Relaxed surfaces of CsLi2Sb (Cmcm)

Miller indices refer to the conventional cell with roughly a = 4.8 Å, b = 15.0 Å, c = 7.5 Å. A slab's termination, or an adsorbate's site, needn't be the most stable one. Unless it was free, the lattice is the bulk crystal's, which may come from another functional.

A (061) slab (10 Cs, 20 Li and 10 Sb atoms), relaxed in r2SCAN+rVV10 with the first 16 atoms held:
40
Lattice="4.827 0 0 -2.4135 24.0861 0 0 0 29.4462" pbc="T T F"
Cs 0 13.186 12.796
Li 2.413 7.602 13.116
Li 0 3.566 13.184
Sb 0 8.976 13.417
Sb 2.413 4.864 13.725
Li 0 6.238 14.027
Li 2.413 10.274 13.959
Cs 2.413 0.654 14.347
Cs 0 20.488 15.1
Li 2.413 14.904 15.419
Li 0 10.869 15.487
Sb 0 16.278 15.721
Sb 2.413 12.167 16.029
Li 0 13.541 16.33
Li 2.413 17.576 16.262
Cs 2.413 7.956 16.65
Li 0 17.73 8.058
Cs 2.413 22.602 8.316
Sb 2.413 18.516 9.067
Li 0 19.862 9.591
Cs 0 5.845 10.554
Li 2.413 0.441 10.766
Sb 0 1.781 11.063
Li 2.413 20.46 11.072
Sb 0 21.817 11.507
Li 2.413 3 11.646
Li 2.413 23.198 11.772
Cs 0 17.524 12.017
Cs 2.413 3.618 17.429
Li 2.413 22.031 17.674
Li 0 18.142 17.801
Sb 0 23.412 17.939
Li 0 0.683 18.374
Sb 2.413 19.361 18.383
Li 0 20.702 18.68
Cs 2.413 15.298 18.893
Li 2.413 1.28 19.855
Sb 0 2.626 20.379
Cs 2.413 22.626 21.131
Li 2.413 3.412 21.388

A (001) slab (4 Cs, 8 Li and 4 Sb atoms), relaxed in r2SCAN+rVV10:
16
Lattice="4.827 0 0 -2.4135 7.2452 0 0 0 30.6672" pbc="T T F"
Li 0 4.799 8.44
Cs 0 1.12 9.408
Sb 2.413 4.433 9.591
Li 0 4.263 11.062
Li 2.413 2.968 12.018
Sb 0 2.844 13.428
Cs 2.413 6.262 13.408
Li 2.413 2.982 14.822
Li 0 4.263 15.845
Sb 2.413 4.401 17.24
Cs 0 0.983 17.259
Li 0 4.277 18.649
Li 2.413 2.982 19.605
Sb 0 2.812 21.076
Cs 2.413 6.126 21.259
Li 2.413 2.446 22.228

A (151) slab (10 Cs, 20 Li and 10 Sb atoms), relaxed in r2SCAN+rVV10:
40
Lattice="9.0514 0 0 -2.616 12.5181 0 0 0 28.0189" pbc="T T F"
Li 7.372 7.571 8.246
Cs -0.838 4.037 8.312
Li 2.608 8.231 8.729
Sb 4.915 6.958 8.934
Li 2.45 5.645 9.474
Sb 0.358 7.577 9.992
Cs 6.58 10.436 10.084
Li 4.781 4.525 10.369
Cs 5.216 0.582 10.68
Li 6.925 6.483 10.764
Sb 2.299 3.247 10.939
Li 0.279 5.12 11.389
Li -0.188 2.222 11.767
Sb 6.844 4.078 12.166
Cs 3.528 7.109 12.57
Li 2.143 1.115 12.761
Li 4.321 3.111 12.901
Cs 0.289 9.667 13.207
Sb 6.103 12.41 13.361
Li 6.696 1.797 13.74
Li 3.601 11.522 14.279
Sb 4.194 0.91 14.658
Cs 0.957 3.652 14.811
Li 5.976 10.208 15.118
Li -0.898 12.204 15.258
Cs 6.769 6.211 15.449
Sb 3.453 9.242 15.853
Li 1.434 11.097 16.252
Li 0.966 8.199 16.63
Sb -1.054 10.073 17.08
Cs 7.696 0.219 17.339
Li 3.372 6.836 17.255
Li 5.516 8.795 17.65
Cs 3.716 2.884 17.935
Sb 0.888 5.743 18.027
Li -1.204 7.674 18.545
Sb 5.382 6.362 19.085
Li 7.689 5.089 19.29
Cs 2.083 9.282 19.707
Li 2.925 5.749 19.773

A (150) slab (10 Cs, 20 Li and 10 Sb atoms), relaxed in r2SCAN+rVV10:
40
Lattice="7.6569 0 0 0 14.0754 0 0 0 29.5756" pbc="T T F"
Cs 1.914 7.227 8.26
Li 4.076 10.153 8.856
Li 7.409 10.153 8.856
Sb 5.743 8.254 9.782
Sb 1.914 11.119 10.01
Cs 1.914 2.77 10.677
Li 4.35 6.096 11.054
Li 7.136 6.096 11.054
Li 0.514 8.921 11.145
Li 3.314 8.921 11.145
Cs 5.743 12.521 11.178
Sb 5.743 3.903 12.132
Sb 1.914 6.778 12.266
Cs 1.914 12.81 13.34
Li 0.499 4.651 13.376
Li 3.33 4.651 13.376
Li 4.349 1.935 13.597
Li 7.136 1.935 13.597
Cs 5.743 7.842 13.905
Sb 1.914 2.666 14.765
Sb 5.743 13.887 14.81
Cs 1.914 8.711 15.671
Li 0.521 0.543 15.978
Li 3.308 0.543 15.978
Cs 5.743 3.744 16.236
Li 4.327 11.903 16.199
Li 7.158 11.903 16.199
Sb 5.743 9.775 17.31
Sb 1.914 12.651 17.444
Cs 1.914 4.033 18.398
Li 4.343 7.633 18.43
Li 7.142 7.633 18.43
Li 0.521 10.457 18.521
Li 3.307 10.457 18.521
Cs 5.743 13.784 18.899
Sb 5.743 5.435 19.565
Sb 1.914 8.3 19.794
Li 0.248 6.401 20.72
Li 3.581 6.401 20.72
Cs 5.743 9.326 21.315

A (041) slab (8 Cs, 16 Li and 8 Sb atoms), relaxed in r2SCAN+rVV10:
32
Lattice="4.827 0 0 -2.4135 16.9412 0 0 0 30.195" pbc="T T F"
Li 2.413 16.703 7.642
Sb 2.413 0.342 8.791
Cs 2.413 4.437 8.764
Li 0 1.542 9.575
Li 2.413 1.868 11.126
Cs 2.413 15.65 11.452
Li 0 5.946 11.552
Sb 0 3.163 11.769
Cs 2.413 11.022 11.943
Sb 2.413 7.195 12.147
Li 2.413 4.443 12.3
Li 0 8.297 12.935
Li 2.413 8.644 14.538
Li 0 12.62 14.653
Sb 2.413 13.964 14.98
Cs 0 1.319 15.08
Cs 0 5.603 15.115
Sb 0 9.899 15.215
Li 2.413 11.242 15.542
Li 0 15.219 15.657
Li 2.413 15.565 17.26
Li 2.413 2.479 17.895
Sb 0 16.668 18.048
Cs 0 12.841 18.252
Sb 0 3.759 18.426
Li 0 0.975 18.643
Cs 0 8.212 18.743
Li 2.413 5.053 19.069
Li 0 5.38 20.62
Cs 2.413 2.485 21.431
Sb 2.413 6.579 21.404
Li 0 7.159 22.553

A (131) slab (8 Cs, 16 Li and 8 Sb atoms), relaxed in r2SCAN+rVV10:
32
Lattice="9.0514 0 0 3.8613 9.4873 0 0 0 28.5376" pbc="T T F"
Li 3.524 6.168 8.396
Li 7.806 6.898 8.674
Sb 10.104 5.657 9.189
Cs 11.771 9.456 9.4
Cs 3.923 2.727 9.455
Li 7.584 4.615 10.072
Sb 5.545 6.68 10.09
Li 3.05 5.839 11.123
Li 9.928 3.858 11.337
Li 5.443 4.657 12.048
Sb 7.464 2.697 12.125
Cs 1.543 0.012 12.744
Cs 8.728 6.921 12.666
Li 4.961 2.042 13.248
Sb 2.955 3.973 13.176
Li 9.495 3.086 14.076
Li 7.321 1.129 14.461
Li 2.803 2.173 15.289
Sb 4.81 0.242 15.362
Cs 6.222 4.203 15.794
Cs 2.897 6.781 15.872
Sb 9.351 1.518 16.412
Li 6.183 9.046 16.489
Li 6.888 0.357 17.201
Li 8.575 7.863 17.414
Sb 6.08 7.022 18.447
Li 4.042 9.087 18.465
Cs 3.841 1.488 19.083
Cs 8.906 4.246 19.138
Sb 10.573 8.045 19.348
Li 3.819 6.804 19.863
Li 8.102 7.534 20.141

A (021) slab (6 Cs, 12 Li and 6 Sb atoms), relaxed in r2SCAN+rVV10 with the first 12 atoms held:
24
Lattice="4.827 0 0 -2.4135 10.5414 0 0 0 32.391" pbc="T T F"
Sb 0 3.354 12.804
Li 0 6.083 13.453
Li 2.413 4.459 13.676
Sb 2.413 7.187 14.324
Li 0 8.118 15.378
Cs 0 0.704 15.605
Cs 0 4.858 16.786
Li 2.413 7.985 17.013
Sb 0 8.916 18.067
Li 2.413 1.103 18.715
Li 2.413 10.02 18.938
Sb 0 2.207 19.587
Li 0 1.056 7.974
Sb 2.413 1.295 9.25
Cs 2.413 5.117 10.069
Li 0 2.218 10.335
Cs 2.413 9.55 11.348
Li 2.413 2.208 11.921
Li 2.413 3.354 20.47
Cs 0 6.553 21.043
Li 0 3.343 22.056
Cs 2.413 0.444 22.322
Sb 2.413 4.267 23.141
Li 0 4.505 24.417
